Relaxed structures from a DFT study of one Mo atom on free-standing monolayer 1H-WS2 with a vacancy of one W and all its six S neighbours

They can include metastable forms and reference structures, such as a clean host or a free molecule. Learned potentials proposed many of the starting structures, and made any amorphous part.

A slab (MoS48W26), relaxed in r2SCAN+rVV10:
75
Lattice="14.2655 8.2362 0 -14.2655 8.2362 0 0 0 17" pbc="T T F"
S -2.969 1.728 6.792
S 1.529 4.441 6.801
S -4.726 4.548 6.81
S -1.544 4.491 6.788
S 4.757 4.546 6.775
S -7.934 4.589 6.81
S 7.965 4.6 6.809
S -9.656 7.342 6.801
S -6.37 7.338 6.814
S -3.157 7.325 6.807
S 0.006 7.309 6.81
S 3.169 7.288 6.814
S 6.383 7.328 6.807
S 9.665 7.364 6.814
S -7.951 10.085 6.775
S -4.728 10.102 6.807
S -1.546 10.121 6.812
S 1.574 10.107 6.81
S 4.764 10.078 6.807
S 7.991 10.075 6.812
S -3.057 12.927 6.814
S 3.116 12.892 6.788
S 0.011 13.04 6.792
S 2.936 1.696 6.93
W -1.403 2.663 8.33
W 4.726 2.73 8.3
W 1.604 13.928 8.33
W 1.297 2.607 8.399
W -4.656 2.71 8.359
W 0.006 5.441 8.363
W 3.155 5.409 8.351
W -9.552 5.524 8.363
W -6.335 5.49 8.361
W -3.144 5.468 8.355
W 6.353 5.489 8.361
W 9.585 5.535 8.362
W -11.359 8.058 8.399
W 1.585 8.243 8.361
W 4.772 8.231 8.362
W 7.997 8.248 8.361
W 11.332 8.162 8.357
W -8.005 8.266 8.351
W -4.752 8.256 8.362
W -1.569 8.257 8.365
W -6.336 10.996 8.361
W -3.125 11.04 8.361
W 3.162 11.018 8.355
W 6.365 10.987 8.365
W 0.018 11.088 8.359
W -1.532 13.972 8.357
Mo 0.254 0.147 8.858
S -2.92 1.719 9.912
S 1.551 4.423 9.918
S -4.721 4.55 9.91
S -1.548 4.468 9.899
S 4.735 4.513 9.892
S -7.935 4.592 9.918
S 7.966 4.601 9.912
S -6.377 7.345 9.904
S -3.158 7.319 9.915
S 0.008 7.306 9.918
S 3.171 7.28 9.904
S 6.382 7.327 9.916
S -9.66 7.37 9.918
S 9.672 7.369 9.901
S -7.991 10.082 9.892
S -4.731 10.102 9.916
S -1.546 10.126 9.915
S 1.578 10.111 9.91
S 4.759 10.08 9.915
S 7.995 10.072 9.915
S -3.049 12.93 9.901
S 3.094 12.9 9.899
S 0.028 13.086 9.913
S 1.882 1.088 10.225

A slab (MoS48W26), relaxed in r2SCAN+rVV10:
75
Lattice="14.2655 8.2362 0 -14.2655 8.2362 0 0 0 17" pbc="T T F"
S 2.963 1.728 6.792
S -1.534 4.442 6.801
S -4.762 4.547 6.774
S 1.539 4.492 6.787
S 4.721 4.549 6.809
S -7.97 4.601 6.809
S 7.929 4.59 6.809
S -6.388 7.329 6.806
S -3.174 7.289 6.814
S -0.011 7.31 6.809
S 3.152 7.326 6.806
S 6.366 7.339 6.814
S 9.652 7.343 6.801
S -9.67 7.364 6.814
S -7.996 10.076 6.812
S -4.769 10.079 6.806
S -1.579 10.108 6.809
S 1.541 10.122 6.812
S 4.723 10.103 6.806
S 7.946 10.085 6.774
S -3.121 12.893 6.788
S 3.052 12.928 6.814
S -0.015 13.041 6.792
S -2.94 1.697 6.93
W -4.731 2.731 8.3
W 1.398 2.664 8.329
W -1.608 13.929 8.33
W -1.302 2.608 8.399
W 4.651 2.711 8.359
W -3.16 5.41 8.35
W -0.011 5.441 8.363
W -9.589 5.536 8.362
W -6.358 5.49 8.361
W 3.139 5.469 8.355
W 6.33 5.49 8.361
W 9.547 5.525 8.363
W 11.355 8.059 8.399
W -11.337 8.163 8.356
W -8.002 8.248 8.36
W -4.777 8.232 8.362
W -1.59 8.244 8.361
W 1.564 8.258 8.364
W 4.748 8.256 8.361
W 8.001 8.267 8.351
W -6.37 10.988 8.364
W -3.167 11.019 8.355
W 3.12 11.041 8.361
W 6.331 10.996 8.361
W -0.023 11.088 8.359
W 1.528 13.972 8.357
Mo -0.259 0.149 8.856
S 2.915 1.72 9.912
S -1.556 4.425 9.918
S -4.74 4.514 9.892
S 1.543 4.469 9.899
S -7.971 4.601 9.912
S 4.716 4.551 9.91
S 7.931 4.593 9.917
S -6.387 7.328 9.915
S -3.176 7.281 9.904
S -0.013 7.307 9.917
S 3.153 7.32 9.915
S 6.372 7.346 9.904
S -9.677 7.37 9.901
S 9.655 7.371 9.918
S -8 10.073 9.914
S -4.763 10.081 9.915
S -1.583 10.111 9.91
S 1.541 10.127 9.915
S 4.726 10.102 9.916
S 7.985 10.083 9.892
S -3.099 12.901 9.899
S 3.045 12.931 9.902
S -0.032 13.086 9.912
S -1.885 1.089 10.226

A slab (MoS48W26, net moment 2 μB), relaxed in r2SCAN+rVV10:
75
Lattice="14.2655 8.2362 0 -14.2655 8.2362 0 0 0 17" pbc="T T F"
S -1.382 0.879 6.866
S 2.868 1.74 6.943
S -1.585 4.394 6.945
S -4.826 4.616 6.906
S 1.53 4.635 6.899
S -0.055 7.34 6.94
S -6.468 7.367 6.946
S 3.154 7.374 6.941
S -4.826 10.075 6.942
S -1.63 10.093 6.946
S 1.517 10.114 6.944
S 4.696 10.125 6.943
S 7.915 10.121 6.917
S -3.173 12.844 6.925
S 3.016 12.922 6.95
S -0.044 12.971 6.917
S 4.701 4.584 6.951
S 7.915 4.621 6.95
S -3.227 7.283 6.963
S -9.762 7.378 6.961
S 6.399 7.384 6.974
S 9.751 7.423 6.956
S -8.057 10.104 6.953
S 6.241 12.867 6.95
W -1.001 2.668 8.501
W 4.592 2.734 8.501
W -4.907 2.882 8.502
W 1.41 2.923 8.501
W -3.239 5.401 8.501
W -6.426 5.541 8.501
W -0.049 5.498 8.501
W 3.149 5.544 8.501
W 6.321 5.515 8.501
W 9.545 5.544 8.501
W 11.557 7.845 8.501
W -11.44 8.154 8.501
W -4.84 8.239 8.501
W -1.635 8.248 8.501
W -8.084 8.279 8.501
W 1.539 8.27 8.501
W 4.745 8.294 8.502
W 8.049 8.345 8.502
W -6.411 11.007 8.501
W -3.225 10.988 8.501
W -0.053 11.047 8.501
W 3.088 11.044 8.502
W 6.289 11.017 8.502
W -1.64 13.769 8.501
W 4.614 13.786 8.502
W 1.472 13.912 8.502
Mo -0.086 16.279 8.497
S -3.227 7.283 10.04
S -9.762 7.378 10.042
S 6.399 7.384 10.029
S 9.751 7.422 10.047
S -8.057 10.104 10.05
S -1.376 0.876 10.134
S 2.868 1.741 10.059
S -1.584 4.393 10.056
S -4.826 4.616 10.097
S 1.53 4.634 10.102
S 4.701 4.584 10.052
S 7.915 4.621 10.052
S -0.055 7.339 10.062
S -6.468 7.367 10.057
S 3.153 7.374 10.061
S -4.826 10.075 10.061
S -1.631 10.093 10.056
S 1.517 10.114 10.059
S 4.696 10.125 10.06
S 7.915 10.121 10.086
S -3.173 12.844 10.077
S 3.016 12.922 10.054
S 6.242 12.867 10.053
S -0.045 12.971 10.086

A slab (MoS48W26, net moment 2 μB), relaxed in r2SCAN+rVV10:
75
Lattice="14.2655 8.2362 0 -14.2655 8.2362 0 0 0 17" pbc="T T F"
S -2.962 1.71 6.948
S -1.544 4.445 6.946
S 1.554 4.445 6.946
S -4.728 4.533 6.948
S 4.738 4.533 6.948
S -7.945 4.587 6.948
S -6.358 7.319 6.946
S -3.155 7.298 6.946
S 0.005 7.289 6.948
S 3.165 7.298 6.946
S 6.367 7.319 6.946
S 9.643 7.35 6.946
S -9.633 7.35 6.946
S -11.294 9.946 6.949
S -7.965 10.064 6.948
S -4.738 10.082 6.946
S -1.557 10.101 6.948
S 1.567 10.102 6.948
S 4.748 10.082 6.946
S 7.975 10.064 6.948
S -6.311 12.823 6.948
S -3.074 12.903 6.945
S 3.083 12.904 6.946
S 0.005 13.042 6.948
W -1.398 2.624 8.5
W 1.408 2.624 8.5
W -4.672 2.697 8.5
W -3.143 5.441 8.5
W 0.005 5.416 8.5
W 3.153 5.441 8.5
W -9.567 5.523 8.5
W -6.335 5.479 8.5
W 6.345 5.479 8.5
W -11.284 8.134 8.5
W 11.293 8.134 8.5
W -7.971 8.237 8.5
W -4.75 8.233 8.5
W -1.572 8.237 8.5
W 1.582 8.237 8.5
W 4.76 8.233 8.5
W 7.981 8.237 8.5
W -9.584 10.933 8.5
W -6.343 10.983 8.5
W -3.136 11.02 8.5
W 3.146 11.021 8.5
W 6.353 10.983 8.5
W 0.005 11.068 8.5
W -4.688 13.76 8.5
W -1.569 13.94 8.5
W 1.579 13.94 8.5
Mo 0.006 16.467 8.503
S -2.961 1.709 10.051
S -1.544 4.445 10.054
S 1.554 4.445 10.054
S -4.728 4.533 10.053
S 4.738 4.533 10.053
S -7.945 4.587 10.053
S -6.357 7.319 10.054
S -3.155 7.298 10.054
S 0.005 7.289 10.052
S 3.165 7.298 10.055
S 6.368 7.319 10.054
S 9.644 7.35 10.054
S -9.634 7.35 10.055
S -11.295 9.945 10.052
S -7.966 10.064 10.053
S -4.738 10.082 10.054
S -1.557 10.102 10.052
S 1.567 10.102 10.052
S 4.748 10.082 10.054
S 7.976 10.064 10.053
S -6.31 12.823 10.052
S -3.073 12.904 10.054
S 3.083 12.904 10.054
S 0.005 13.043 10.051

A slab (MoS48W26, net moment 2 μB), relaxed in r2SCAN+rVV10:
75
Lattice="14.2655 8.2362 0 -14.2655 8.2362 0 0 0 17" pbc="T T F"
S 2.973 1.769 6.939
S -4.769 4.532 6.94
S -1.551 4.473 6.913
S 1.554 4.536 6.933
S 4.72 4.573 6.948
S 7.906 4.584 6.942
S -6.414 7.331 6.945
S -0.019 7.33 6.943
S 3.153 7.349 6.942
S 9.615 7.34 6.913
S 12.41 9.305 6.878
S -8.006 10.076 6.944
S -4.79 10.064 6.942
S -1.603 10.095 6.948
S 1.535 10.128 6.944
S 4.708 10.123 6.945
S 7.954 10.098 6.94
S -3.154 12.856 6.933
S 6.268 12.851 6.949
S -0.047 13.011 6.939
S -3.195 7.276 6.96
S -9.706 7.382 6.959
S 6.365 7.362 6.96
S 3.017 12.948 6.959
W -1.196 2.741 8.5
W 1.454 2.744 8.5
W 4.661 2.733 8.5
W -3.182 5.396 8.5
W -6.382 5.499 8.5
W -0.012 5.478 8.5
W 3.145 5.505 8.5
W 6.324 5.501 8.5
W 9.513 5.504 8.5
W 11.292 7.898 8.5
W -11.358 8.209 8.5
W -4.801 8.225 8.5
W -1.604 8.242 8.5
W -8.026 8.254 8.5
W 1.56 8.273 8.5
W 4.74 8.279 8.5
W 8 8.29 8.5
Mo 13.885 8.454 8.501
W -6.387 10.982 8.5
W -3.197 10.993 8.5
W 6.31 11.011 8.5
W 9.492 10.99 8.5
W -0.038 11.066 8.5
W 3.103 11.057 8.5
W -1.651 13.838 8.5
W 4.649 13.786 8.5
W 1.476 13.965 8.5
S -3.195 7.276 10.041
S -9.706 7.382 10.041
S 6.365 7.362 10.041
S 3.017 12.948 10.041
S 2.973 1.768 10.061
S -4.77 4.532 10.06
S -1.551 4.472 10.087
S 1.554 4.536 10.067
S 4.72 4.573 10.053
S 7.906 4.584 10.058
S -6.414 7.331 10.056
S -0.019 7.33 10.058
S 3.153 7.349 10.058
S 9.615 7.34 10.087
S 12.409 9.306 10.122
S -8.006 10.076 10.056
S -4.79 10.064 10.058
S -1.602 10.095 10.052
S 1.535 10.128 10.056
S 4.708 10.123 10.056
S 7.954 10.098 10.06
S -3.154 12.856 10.067
S 6.268 12.852 10.051
S -0.047 13.011 10.06

A slab (MoS48W26, net moment 2 μB), relaxed in r2SCAN+rVV10:
75
Lattice="14.2655 8.2362 0 -14.2655 8.2362 0 0 0 17" pbc="T T F"
S -4.736 4.538 6.949
S -1.553 4.451 6.945
S 1.544 4.451 6.945
S 4.727 4.538 6.949
S -7.952 4.591 6.947
S 7.943 4.591 6.947
S -6.366 7.323 6.947
S -3.164 7.304 6.947
S -0.004 7.298 6.948
S 3.155 7.305 6.947
S 6.357 7.323 6.947
S -9.643 7.355 6.945
S 9.634 7.355 6.945
S -7.976 10.068 6.949
S -4.749 10.087 6.947
S -1.566 10.109 6.949
S 1.558 10.109 6.949
S 4.74 10.087 6.947
S 7.967 10.069 6.949
S -3.083 12.909 6.945
S 3.074 12.909 6.945
S -2.973 1.716 6.95
S 2.965 1.716 6.95
S -0.004 13.046 6.951
W -1.405 2.627 8.498
W 1.396 2.627 8.498
W -4.679 2.701 8.499
W 4.67 2.701 8.499
W -3.152 5.446 8.499
W -0.004 5.422 8.498
W 3.143 5.446 8.499
W -9.576 5.528 8.498
W -6.343 5.483 8.501
W 6.335 5.483 8.5
W 9.567 5.528 8.498
W -11.296 8.139 8.498
W 11.287 8.138 8.498
W -7.981 8.242 8.499
W -4.76 8.238 8.501
W -1.581 8.244 8.501
W 1.573 8.244 8.501
W 4.751 8.238 8.501
W 7.973 8.242 8.499
W -6.354 10.988 8.5
W -3.146 11.027 8.499
W 3.137 11.027 8.499
W 6.345 10.988 8.501
W -0.004 11.077 8.499
W -1.578 13.949 8.498
W 1.569 13.949 8.498
Mo -0.003 0.002 8.614
S -2.963 1.71 10.055
S 2.954 1.71 10.055
S -1.551 4.449 10.052
S 1.542 4.449 10.052
S -4.736 4.537 10.053
S 4.727 4.537 10.053
S -7.955 4.592 10.051
S 7.946 4.592 10.051
S -6.368 7.324 10.055
S -3.164 7.303 10.055
S -0.004 7.294 10.051
S 3.155 7.303 10.055
S 6.359 7.324 10.054
S -9.646 7.354 10.052
S 9.637 7.354 10.052
S -7.977 10.068 10.053
S -4.747 10.088 10.055
S -1.566 10.11 10.053
S 1.558 10.11 10.053
S 4.739 10.088 10.054
S 7.968 10.068 10.053
S -3.082 12.912 10.052
S 3.073 12.912 10.052
S -0.004 13.058 10.055

A slab (S48W26, net moment 2 μB), relaxed in r2SCAN+rVV10:
74
Lattice="14.2655 8.2362 0 -14.2655 8.2362 0 0 0 17" pbc="T T F"
S -1.538 4.524 6.926
S 1.548 4.524 6.926
S -7.889 4.557 6.94
S -9.55 7.301 6.917
S -6.331 7.304 6.943
S -3.148 7.32 6.943
S 0.005 7.348 6.941
S 3.158 7.32 6.943
S 6.341 7.304 6.943
S 9.56 7.301 6.917
S -7.991 10.047 6.949
S 8.001 10.047 6.949
S -4.758 10.074 6.943
S 4.768 10.074 6.943
S -6.367 12.793 6.94
S -3.155 12.869 6.921
S 3.164 12.869 6.922
S -4.697 4.512 6.952
S 4.707 4.512 6.952
S -11.355 9.904 6.986
S 11.365 9.904 6.985
S -1.553 10.14 6.951
S 1.564 10.14 6.952
S 0.005 13.144 6.995
W -1.375 2.787 8.5
W 1.385 2.787 8.5
W -9.491 5.486 8.5
W -6.299 5.464 8.5
W -3.132 5.47 8.5
W 0.005 5.492 8.5
W 3.142 5.47 8.5
W 6.309 5.463 8.5
W 9.501 5.486 8.5
W -11.129 8.007 8.5
W 11.139 8.007 8.5
W -7.94 8.217 8.5
W -4.745 8.233 8.5
W 4.755 8.233 8.5
W 7.95 8.217 8.5
W -1.575 8.275 8.5
W 1.585 8.275 8.5
W -9.613 10.907 8.5
W 9.623 10.908 8.5
W -6.372 10.962 8.5
W -3.165 11.016 8.5
W 3.175 11.016 8.5
W 6.382 10.962 8.5
W 0.005 11.115 8.5
W -1.757 13.89 8.5
W 1.766 13.891 8.5
S -4.697 4.512 10.049
S 4.707 4.512 10.049
S -11.356 9.904 10.014
S 11.366 9.904 10.014
S -1.553 10.141 10.049
S 1.563 10.141 10.049
S 0.005 13.145 10.005
S -1.537 4.524 10.074
S 1.548 4.524 10.074
S -7.889 4.557 10.061
S -9.55 7.301 10.083
S -6.331 7.304 10.058
S -3.148 7.32 10.058
S 0.005 7.348 10.059
S 3.158 7.32 10.058
S 6.341 7.304 10.058
S 9.56 7.301 10.083
S -7.991 10.047 10.051
S 8.001 10.047 10.051
S -4.757 10.074 10.058
S 4.768 10.074 10.058
S -6.367 12.793 10.061
S -3.154 12.869 10.078
S 3.164 12.869 10.078
